Relaxed crystal structures

Cd2TeS (I-42d), relaxed in r2SCAN+rVV10:
{"group": "I-42d", "cell": {"a": 6.185, "c": 12.31}, "sites": [["Te", "4a", 0, 0, 0], ["S", "4b", 0, 0, 0.5], ["Cd", "8d", 0.2867, 0.25, 0.125]]}
